Relaxed point defects in Sr5Sb2O2 (Ima2)

Each is one defect in a periodic cell, named by the atoms that it adds and removes. Nearby atoms may have rearranged, and its site needn't be the most stable one. Unless it was free, the lattice is the bulk crystal's, which may come from another functional.

Sr in place of one Sb atom (O12Sb11Sr31, charge -1, atomic moments summing to 0.4 μB), relaxed in r2SCAN+rVV10:
54
Lattice="0 7.1133 -7.0314 10.503 3.5566 -3.5157 0 -7.1133 -14.0628" pbc="T T T"
O 10.204 3.59 -21.999
Sr 5.274 1.041 -21.008
Sr 10.47 5.374 -20.271
Sr 10.312 1.788 -20.242
O 5.329 0.109 -18.729
Sr 7.672 -0.4 -18.546
Sr 3.034 -0.349 -18.517
O 10.26 -0.009 -18.471
Sb 7.93 3.604 -18.475
Sr 5.417 1.773 -17.066
Sr 10.316 1.836 -16.774
Sr 10.386 5.372 -16.763
O 5.301 -4.135 -15.424
Sb 8.156 0.048 -15.063
Sb 2.222 0.125 -15.112
Sr 7.496 -3.288 -14.937
Sb 8.209 7.18 -14.949
Sr 3.229 -3.182 -14.83
O 5.275 2.58 -14.785
Sr 3.213 3.667 -14.722
Sr 7.299 3.756 -14.744
Sr 5.194 0.424 -13.873
Sr 0.116 -5.318 -13.193
Sr 10.432 1.782 -13.228
Sr 10.403 5.382 -13.156
Sr 10.492 8.889 -13.174
O 10.175 0.032 -11.461
O 0.018 0.067 -11.461
Sr 2.49 0.213 -11.46
O 5.134 0.264 -11.471
Sb 2.271 3.579 -11.473
Sb 8.086 3.59 -11.393
Sr 7.713 0.011 -11.331
Sr 7.384 6.949 -11.333
Sr 4.814 -2.121 -11.163
Sr 5.154 2.508 -10.527
Sr 10.47 1.832 -9.669
Sr 10.358 8.89 -9.673
O 5.145 2.863 -8.165
Sb 2.2 -0.042 -8.019
Sb 8.134 6.986 -7.966
O 0.134 3.549 -7.897
Sb 2.367 7.043 -7.901
Sr 2.861 3.632 -7.825
Sr 7.347 3.669 -7.809
Sr 5.166 0.664 -7.164
Sr 0.027 1.763 -6.137
O 5.179 0.556 -4.748
Sb 8.205 3.489 -4.474
O 0.264 -0.009 -4.385
Sb 2.227 3.596 -4.396
Sr 2.905 -0.171 -4.321
Sr 5.203 2.712 -3.696
Sr 0.127 1.76 -2.631

Sr in place of one Sb atom (O12Sb11Sr31, charge -3), loosely relaxed in r2SCAN+rVV10:
54
Lattice="0 7.1133 -7.0314 10.503 3.5566 -3.5157 0 -7.1133 -14.0628" pbc="T T T"
O 10.37 3.537 -21.925
Sr 5.195 0.976 -21.012
Sr 10.395 1.76 -20.164
O 5.382 0.273 -18.688
O 10.313 -0.106 -18.483
Sb 8.149 3.565 -18.534
Sr 7.676 -0.331 -18.423
Sr 3.157 -0.273 -18.274
Sr 5.535 2.167 -17.189
Sr 0.18 1.806 -16.653
Sr 10.219 1.769 -16.641
O 5.257 -4.171 -15.431
Sr 2.927 -3.669 -15.34
Sb 8.109 -0.132 -14.976
Sr 7.563 -3.395 -14.922
O 5.39 2.857 -14.888
O 10.116 3.614 -14.879
Sb 8.241 7.093 -14.939
Sr 7.555 3.83 -14.779
Sr 3.407 4.042 -14.85
Sb 2.363 -0.481 -14.576
Sr 5.224 0.771 -13.898
Sr 0.041 1.721 -13.191
Sr 10.314 1.735 -13.166
Sr 10.465 5.358 -13.153
Sr 10.431 8.87 -13.193
Sr 0.247 -5.308 -13.086
Sr 3.309 -2.977 -12.01
O 5.253 0.77 -11.525
Sb 2.264 3.611 -11.478
O 10.101 -0.04 -11.375
Sb 8.198 3.651 -11.419
Sr 7.583 7.01 -11.406
O 10.246 7.135 -11.405
Sr 7.463 -0.282 -11.228
Sr 3.026 0.211 -10.986
Sr 5.278 2.933 -10.651
Sr 10.367 1.775 -9.685
Sr 10.416 5.369 -9.628
Sr 10.448 8.932 -9.649
O 5.238 2.943 -8.225
Sb 2.365 6.976 -8.082
O 10.175 3.548 -7.903
Sb 8.133 7.082 -7.909
Sb 2.157 0.124 -7.779
Sr 2.998 3.656 -7.826
Sr 7.567 3.667 -7.837
Sr 5.247 0.733 -7.271
O 5.27 0.581 -4.836
Sb 2.269 3.539 -4.501
Sr 3.057 -0.166 -4.396
Sb 8.266 3.549 -4.392
Sr 5.295 2.699 -3.733
Sr 0.002 1.717 -2.641

Sr in place of one Sb atom (O12Sb11Sr31, charge +2, atomic moments summing to 0.2 μB), relaxed in r2SCAN+rVV10:
54
Lattice="0 7.1133 -7.0314 10.503 3.5566 -3.5157 0 -7.1133 -14.0628" pbc="T T T"
Sr 7.845 3.482 -22.066
O 10.372 3.486 -21.927
Sr 5.243 1.081 -20.979
Sr 10.4 1.701 -20.167
O 5.117 0.547 -18.651
Sb 7.988 3.526 -18.501
Sr 2.989 -0.407 -18.34
Sr 7.309 -0.209 -18.255
Sr 4.79 2.676 -17.569
Sr 10.296 1.761 -16.684
Sr 0.048 1.714 -16.629
O 5.078 3.306 -15.28
O 5.263 -3.83 -15.026
Sr 2.674 -3.571 -14.998
Sr 7.322 3.953 -15.029
O 0.152 -3.599 -14.857
Sb 2.479 -0.119 -14.902
Sb 8.035 -0.115 -14.882
Sb 8.132 7.15 -14.927
Sr 2.793 3.834 -14.8
Sr 5.226 1.486 -13.794
Sr 5.339 -1.889 -13.509
Sr 0.098 1.73 -13.15
Sr 10.293 1.757 -13.154
Sr 0.064 -5.384 -13.113
Sr 10.441 8.831 -13.15
O 5.24 0.163 -11.772
Sb 2.408 3.487 -11.461
Sb 7.978 3.481 -11.474
Sr 2.802 -0.286 -11.354
O 0.153 -0.084 -11.429
O 10.455 -0.036 -11.389
Sr 7.64 -0.174 -11.292
Sr 7.348 6.836 -11.236
Sr 5.164 2.229 -10.29
Sr 0.026 1.753 -9.651
Sr 10.483 8.807 -9.671
Sr 10.41 1.783 -9.617
Sb 2.272 -0.058 -7.971
O 5.152 2.911 -8.025
O 0.176 3.499 -7.889
Sb 8.119 7.056 -7.9
Sr 2.881 3.686 -7.8
Sb 2.344 7.101 -7.83
Sr 7.33 3.732 -7.746
Sr 5.149 0.841 -6.861
Sr 0.034 1.702 -6.136
Sr 10.478 5.261 -6.126
O 5.17 0.556 -4.497
Sb 2.269 3.48 -4.386
Sb 8.156 3.53 -4.388
O 0.18 -0.052 -4.344
Sr 2.88 -0.206 -4.207
Sr 5.202 2.667 -3.394

Sr in place of one Sb atom (O12Sb11Sr31, charge +4, atomic moments summing to 0.2 μB), relaxed in r2SCAN+rVV10:
54
Lattice="0 7.1133 -7.0314 10.503 3.5566 -3.5157 0 -7.1133 -14.0628" pbc="T T T"
Sr 7.825 3.425 -22.055
O 10.369 3.507 -21.92
Sr 5.246 0.996 -21.023
Sr 10.404 1.681 -20.198
Sr 10.499 5.245 -20.14
O 5.14 0.517 -18.678
Sb 7.977 3.573 -18.532
Sr 3.039 -0.505 -18.382
Sr 7.332 -0.3 -18.322
Sr 5.006 2.57 -17.492
Sr 10.464 -1.877 -16.699
Sr 10.199 1.813 -16.736
O 5.095 3.314 -15.27
Sr 2.634 -3.609 -15.083
Sr 7.323 4.043 -14.981
O 5.193 -3.844 -14.918
Sb 2.501 -0.091 -14.932
Sb 8.042 -0.115 -14.899
Sb 8.134 7.198 -14.946
O 0.136 -3.585 -14.839
Sr 2.832 3.881 -14.742
Sr 5.276 1.579 -13.688
Sr 5.358 -1.825 -13.544
Sr 0.089 1.78 -13.155
Sr 10.499 5.343 -13.159
Sr 10.257 1.815 -13.142
Sr 10.438 8.829 -13.149
O 5.211 0.097 -11.779
O 0.147 -0.084 -11.463
Sb 7.945 3.47 -11.492
Sr 2.743 -0.084 -11.369
Sb 2.433 3.474 -11.444
Sr 7.614 -0.153 -11.271
Sr 7.335 6.824 -11.22
Sr 5.183 2.201 -10.211
Sr 10.48 8.786 -9.676
Sr 10.427 1.799 -9.625
Sb 2.282 -0.055 -8.022
O 5.148 2.923 -7.99
O 0.053 -3.586 -7.939
O 0.184 3.497 -7.888
Sb 8.141 7.035 -7.905
Sr 2.882 3.697 -7.797
Sb 2.319 7.122 -7.794
Sr 7.329 3.726 -7.735
Sr 5.144 0.858 -6.822
Sr 10.47 5.235 -6.157
Sr 0.043 1.689 -6.148
O 5.164 0.555 -4.461
Sb 2.272 3.439 -4.392
Sb 8.142 3.49 -4.386
O 0.2 -0.065 -4.349
Sr 2.89 -0.22 -4.18
Sr 5.201 2.646 -3.368

Sr in place of one Sb atom (O12Sb11Sr31, charge -2, atomic moments summing to 0.2 μB), relaxed in r2SCAN+rVV10:
54
Lattice="0 7.1133 -7.0314 10.503 3.5566 -3.5157 0 -7.1133 -14.0628" pbc="T T T"
O 10.195 3.643 -22.016
Sr 5.236 1.02 -21.178
Sr 10.296 1.86 -20.24
Sr 10.368 5.389 -20.204
O 5.345 0.33 -18.867
Sr 7.685 -0.282 -18.624
Sr 3.086 -0.244 -18.531
O 10.324 0.031 -18.509
Sb 7.894 3.514 -18.41
Sr 5.518 1.366 -16.734
Sr 10.496 1.837 -16.714
Sr 10.478 5.342 -16.689
O 5.312 -4.191 -15.565
Sr 3.268 -3.05 -15.184
Sr 7.445 -3.207 -15.069
Sb 8.206 0.091 -15.054
Sb 2.233 0.185 -15.114
Sr 7.319 3.713 -14.754
Sb 8.228 7.118 -14.837
Sr 3.263 3.648 -14.73
O 5.305 2.554 -14.587
Sr 5.195 0.361 -13.687
Sr 0.23 -5.232 -13.175
Sr 10.487 8.907 -13.171
Sr 10.37 1.766 -13.142
Sr 10.466 5.365 -13.124
Sr 4.441 -3.034 -11.554
Sb 2.236 3.603 -11.461
O 0.107 0.047 -11.377
O 10.035 -0.001 -11.372
Sb 8.119 3.64 -11.375
Sr 7.395 6.997 -11.39
O 5.138 0.484 -11.335
Sr 2.698 0.11 -11.153
Sr 7.492 -0.213 -11.07
Sr 5.179 2.747 -10.633
Sr 10.378 1.805 -9.65
Sr 10.365 8.956 -9.678
Sr 10.498 5.357 -9.634
O 5.169 2.904 -8.221
Sb 2.347 7.011 -7.96
Sb 8.139 7.023 -7.988
O 0.121 3.579 -7.885
Sb 2.147 -0.041 -7.849
Sr 2.857 3.649 -7.833
Sr 7.405 3.686 -7.817
Sr 5.16 0.669 -7.311
O 5.176 0.58 -4.868
Sb 8.229 3.578 -4.497
Sr 2.899 -0.14 -4.39
O 0.135 0.013 -4.375
Sb 2.224 3.66 -4.443
Sr 5.235 2.765 -3.847
Sr 0.13 1.799 -2.637

F in place of one O atom (FO11Sb12Sr30, charge +1), loosely relaxed in r2SCAN+rVV10:
54
Lattice="0 7.1133 -7.0314 10.503 3.5566 -3.5157 0 -7.1133 -14.0628" pbc="T T T"
F 10.241 3.576 -21.963
Sr 5.255 0.927 -21.102
Sr 10.406 1.721 -20.15
O 5.327 0.578 -18.711
Sb 8.188 3.616 -18.501
Sr 7.574 -0.151 -18.372
O 10.425 0.006 -18.448
Sr 3.178 -0.225 -18.339
Sr 5.257 2.695 -17.579
Sr 10.433 1.832 -16.671
Sr 0.068 1.872 -16.629
O 5.217 -4.085 -15.205
O 5.238 3.033 -15.195
Sb 2.321 -0.033 -15.014
Sb 8.171 -0.008 -14.953
Sb 8.17 7.104 -14.958
Sr 7.419 -3.303 -14.853
Sr 2.978 -3.364 -14.848
Sr 2.981 3.772 -14.844
Sr 7.488 3.766 -14.838
Sr 5.225 0.933 -14.051
Sr 0.047 -5.266 -13.233
Sr 0.084 1.793 -13.156
Sr 10.446 1.811 -13.167
Sr 10.437 8.884 -13.196
O 5.223 0.545 -11.673
Sb 2.311 -3.56 -11.461
Sb 2.327 3.598 -11.45
O 0.05 0.014 -11.415
Sb 8.159 3.588 -11.432
O 10.5 7.125 -11.408
Sr 2.957 -0.177 -11.328
Sr 7.488 -0.162 -11.334
Sr 7.476 6.917 -11.343
Sr 5.22 2.644 -10.521
Sr 0.084 1.796 -9.659
Sr 10.448 1.794 -9.664
Sr 10.41 8.841 -9.728
O 5.228 3.024 -8.133
O 0.026 -3.55 -7.909
Sb 2.338 -0.01 -7.923
Sb 2.312 7.091 -7.858
Sb 8.179 7.102 -7.944
Sr 2.966 3.745 -7.824
Sr 7.483 3.746 -7.822
Sr 5.234 0.905 -7.028
Sr 0.078 1.753 -6.152
O 5.22 0.551 -4.643
O 0.056 0.002 -4.379
Sb 2.307 3.635 -4.4
Sb 8.153 3.587 -4.381
Sr 2.955 -0.198 -4.309
Sr 5.223 2.657 -3.534
Sr 0.071 1.754 -2.652

F in place of one O atom (FO11Sb12Sr30, charge -1), loosely relaxed in r2SCAN+rVV10:
54
Lattice="0 7.1133 -7.0314 10.503 3.5566 -3.5157 0 -7.1133 -14.0628" pbc="T T T"
Sr 5.266 0.761 -21.253
Sr 10.416 1.753 -20.159
F 5.242 0.722 -18.796
Sb 8.172 3.579 -18.482
O 0.303 -0.02 -18.398
O 10.167 -0.026 -18.401
Sr 2.82 -0.204 -18.347
Sr 7.671 -0.219 -18.346
Sr 5.235 2.831 -17.561
Sr 10.422 1.794 -16.651
Sr 0.107 1.778 -16.647
O 5.255 -4.276 -15.313
O 5.245 2.985 -15.209
Sb 8.203 7.075 -14.969
Sr 7.346 -3.297 -14.858
Sb 2.273 -0.035 -14.886
Sb 8.248 -0.038 -14.884
O 10.309 3.554 -14.89
Sr 3.184 -3.28 -14.841
Sr 2.929 3.702 -14.8
Sr 7.561 3.7 -14.805
Sr 5.246 0.831 -14.147
Sr 0.094 -5.351 -13.134
Sr 0.059 1.769 -13.142
Sr 10.458 1.766 -13.135
Sr 10.451 8.862 -13.135
O 5.236 0.607 -11.726
Sb 2.313 -3.516 -11.466
Sr 3.049 -0.208 -11.355
Sb 2.308 3.585 -11.379
Sb 8.183 3.565 -11.375
O 10.349 7.093 -11.373
Sr 7.412 -0.214 -11.346
Sr 7.537 6.955 -11.3
Sr 5.238 2.689 -10.567
Sr 0.051 1.774 -9.62
Sr 10.47 1.784 -9.622
Sr 10.436 8.872 -9.62
O 5.245 2.906 -8.158
O 0.227 -3.561 -7.861
Sb 2.315 -0.031 -7.934
Sb 8.218 7.039 -7.879
Sb 2.314 7.062 -7.881
Sr 3.079 3.748 -7.733
Sr 7.424 3.744 -7.747
Sr 5.249 0.776 -7.069
Sr 0.061 1.751 -6.107
O 5.25 0.591 -4.678
Sb 2.246 3.576 -4.358
Sr 2.96 -0.159 -4.272
O 0.164 -0.017 -4.337
Sb 8.249 3.547 -4.346
Sr 5.24 2.768 -3.669
Sr 0.09 1.747 -2.589

F in place of one O atom (FO11Sb12Sr30, atomic moments summing to 0.2 μB), relaxed in r2SCAN+rVV10:
54
Lattice="0 7.1133 -7.0314 10.503 3.5566 -3.5157 0 -7.1133 -14.0628" pbc="T T T"
Sr 5.263 0.839 -21.202
Sr 10.391 1.749 -20.179
F 5.25 0.696 -18.756
Sb 8.135 3.609 -18.518
Sr 7.667 -0.242 -18.351
O 0.295 -0.022 -18.409
O 10.2 -0.028 -18.411
Sr 2.842 -0.235 -18.347
Sr 5.239 2.766 -17.5
Sr 0.116 1.787 -16.668
Sr 10.399 1.798 -16.666
O 5.249 -4.205 -15.265
O 5.248 3.012 -15.17
Sb 8.184 7.089 -14.974
Sr 3.101 -3.32 -14.893
Sr 7.402 -3.316 -14.901
Sb 2.28 -0.052 -14.894
Sb 8.222 -0.04 -14.899
O 10.325 3.556 -14.904
Sr 2.914 3.712 -14.807
Sr 7.577 3.717 -14.803
Sr 5.246 0.873 -14.104
Sr 0.118 -5.36 -13.151
Sr 0.046 1.774 -13.15
Sr 10.466 1.77 -13.147
Sr 10.456 8.851 -13.145
O 5.244 0.541 -11.695
Sb 2.357 -3.499 -11.494
Sb 2.324 3.566 -11.399
Sb 8.173 3.554 -11.393
O 10.372 7.086 -11.379
Sr 3.01 -0.176 -11.346
Sr 7.475 -0.173 -11.339
Sr 7.552 6.974 -11.302
Sr 5.242 2.631 -10.516
Sr 0.044 1.779 -9.629
Sr 10.467 1.785 -9.628
Sr 10.444 8.864 -9.632
O 5.245 2.946 -8.118
O 0.206 -3.56 -7.876
Sb 2.328 -0.024 -7.942
Sb 8.189 7.04 -7.895
Sb 2.331 7.055 -7.903
Sr 3.039 3.732 -7.744
Sr 7.453 3.734 -7.745
Sr 5.255 0.815 -7.028
Sr 0.048 1.74 -6.114
O 5.252 0.593 -4.644
Sb 2.231 3.543 -4.366
Sb 8.263 3.532 -4.356
Sr 2.956 -0.15 -4.269
O 0.149 -0.027 -4.345
Sr 5.245 2.778 -3.639
Sr 0.071 1.736 -2.601

F in place of one O atom (FO11Sb12Sr30, charge +1), relaxed in HSE06:
54
Lattice="0 7.1133 -7.0314 10.503 3.5566 -3.5157 0 -7.1133 -14.0628" pbc="T T T"
Sr 5.259 0.934 -21.177
Sr 10.421 1.772 -20.209
F 5.254 0.535 -18.722
Sb 8.135 3.555 -18.51
Sr 2.72 -0.169 -18.403
Sr 7.793 -0.162 -18.407
O 0.228 0 -18.443
O 10.29 -0.003 -18.446
Sr 5.245 2.672 -17.468
Sr 0.069 1.802 -16.671
Sr 10.445 1.811 -16.673
O 5.247 -4.118 -15.252
O 5.248 3.045 -15.162
Sb 2.35 -0.032 -14.965
Sb 8.167 -0.024 -14.971
Sb 8.193 7.076 -14.955
Sr 3.043 -3.332 -14.89
Sr 7.447 -3.321 -14.895
O 10.487 3.549 -14.923
Sr 2.96 3.751 -14.81
Sr 7.536 3.757 -14.814
Sr 5.255 0.951 -13.993
Sr 0.091 -5.339 -13.177
Sr 0.076 1.775 -13.16
Sr 10.436 1.773 -13.16
Sr 10.446 8.869 -13.175
O 5.254 0.547 -11.632
Sb 2.368 -3.543 -11.483
Sb 2.33 3.583 -11.44
Sb 8.172 3.573 -11.427
Sr 7.514 6.917 -11.355
Sr 3 -0.188 -11.31
Sr 7.514 -0.182 -11.313
Sr 5.245 2.656 -10.512
Sr 10.414 8.877 -9.678
Sr 0.083 1.78 -9.648
Sr 10.434 1.787 -9.648
O 5.247 3.004 -8.126
O 0.022 -3.568 -7.895
Sb 2.321 -0.045 -7.925
O 0.004 3.553 -7.886
Sb 2.351 7.085 -7.92
Sb 8.168 7.081 -7.924
Sr 2.983 3.724 -7.805
Sr 7.508 3.728 -7.808
Sr 5.252 0.869 -7.058
Sr 0.068 1.758 -6.143
O 5.252 0.541 -4.674
O 0.021 -0.002 -4.366
Sb 2.304 3.609 -4.398
Sb 8.193 3.598 -4.387
Sr 2.992 -0.203 -4.321
Sr 5.243 2.655 -3.596
Sr 0.098 1.756 -2.645

F in place of one O atom (FO11Sb12Sr30, atomic moments summing to 0.2 μB), relaxed in HSE06:
54
Lattice="0 7.1133 -7.0314 10.503 3.5566 -3.5157 0 -7.1133 -14.0628" pbc="T T T"
Sr 5.263 0.857 -21.247
Sr 10.39 1.744 -20.173
F 5.25 0.725 -18.782
Sb 8.144 3.609 -18.51
O 0.274 -0.025 -18.403
O 10.223 -0.03 -18.404
Sr 2.827 -0.257 -18.342
Sr 7.683 -0.264 -18.347
Sr 5.236 2.803 -17.51
Sr 0.135 1.778 -16.663
Sr 10.384 1.79 -16.662
O 5.247 -4.179 -15.281
O 5.246 3.011 -15.177
Sb 8.186 7.083 -14.972
Sr 3.096 -3.311 -14.894
Sr 7.401 -3.309 -14.907
Sb 2.286 -0.062 -14.895
Sb 8.221 -0.053 -14.896
O 10.323 3.553 -14.9
Sr 2.919 3.719 -14.79
Sr 7.569 3.726 -14.789
Sr 5.247 0.874 -14.105
Sr 0.121 -5.361 -13.144
Sr 0.052 1.773 -13.144
Sr 10.459 1.768 -13.141
Sr 10.458 8.848 -13.147
O 5.246 0.541 -11.699
Sb 2.35 -3.489 -11.49
Sr 3.013 -0.18 -11.354
Sb 2.324 3.572 -11.391
Sb 8.172 3.556 -11.38
O 10.384 7.085 -11.379
Sr 7.476 -0.175 -11.348
Sr 7.545 6.981 -11.304
Sr 5.24 2.629 -10.521
Sr 0.042 1.775 -9.623
Sr 10.472 1.784 -9.621
Sr 10.444 8.861 -9.628
O 5.242 2.95 -8.125
O 0.203 -3.563 -7.873
Sb 2.326 -0.032 -7.941
Sb 2.339 7.041 -7.887
Sb 8.187 7.02 -7.878
Sr 3.035 3.721 -7.75
Sr 7.452 3.722 -7.755
Sr 5.253 0.819 -7.038
Sr 0.047 1.739 -6.114
O 5.252 0.598 -4.657
Sb 8.258 3.531 -4.35
Sb 2.233 3.552 -4.364
Sr 2.963 -0.145 -4.271
O 0.141 -0.026 -4.342
Sr 5.238 2.782 -3.656
Sr 0.077 1.734 -2.594

F in place of one O atom (FO11Sb12Sr30, charge -1), relaxed in HSE06:
54
Lattice="0 7.1133 -7.0314 10.503 3.5566 -3.5157 0 -7.1133 -14.0628" pbc="T T T"
Sr 5.269 0.766 -21.299
Sr 10.372 1.751 -20.154
F 5.253 0.774 -18.834
Sb 8.156 3.618 -18.489
O 0.319 -0.023 -18.385
O 10.173 -0.03 -18.389
Sr 7.649 -0.254 -18.297
Sr 2.867 -0.244 -18.308
Sr 5.242 2.848 -17.565
Sr 0.112 1.777 -16.654
Sr 10.388 1.795 -16.651
O 5.258 -4.289 -15.328
O 5.249 2.97 -15.211
Sb 8.182 7.08 -14.963
Sr 3.235 -3.217 -14.866
Sr 7.295 -3.222 -14.878
Sb 2.221 -0.026 -14.854
Sb 8.281 -0.026 -14.853
O 10.32 3.563 -14.881
Sr 2.927 3.677 -14.79
Sr 7.571 3.672 -14.798
Sr 5.256 0.768 -14.212
Sr 0.119 -5.353 -13.125
Sr 0.019 1.779 -13.136
Sr 10.477 1.77 -13.131
Sr 10.453 8.853 -13.13
O 5.243 0.571 -11.758
Sb 2.326 -3.475 -11.477
Sr 3.033 -0.187 -11.386
Sr 7.445 -0.194 -11.382
Sb 2.312 3.585 -11.374
Sb 8.179 3.568 -11.368
O 10.363 7.086 -11.368
Sr 7.548 6.993 -11.296
Sr 5.242 2.639 -10.565
Sr 0.037 1.776 -9.612
Sr 10.468 1.784 -9.615
Sr 10.439 8.87 -9.601
O 5.246 2.925 -8.157
O 0.223 -3.555 -7.857
Sb 2.324 -0.034 -7.932
Sb 2.314 7.024 -7.875
Sb 8.206 6.996 -7.872
Sr 3.053 3.721 -7.752
Sr 7.451 3.71 -7.758
Sr 5.258 0.802 -7.057
Sr 0.044 1.743 -6.1
O 5.252 0.6 -4.672
Sr 2.96 -0.13 -4.264
O 0.16 -0.027 -4.333
Sb 2.229 3.549 -4.348
Sb 8.262 3.529 -4.339
Sr 5.244 2.806 -3.68
Sr 0.073 1.738 -2.573
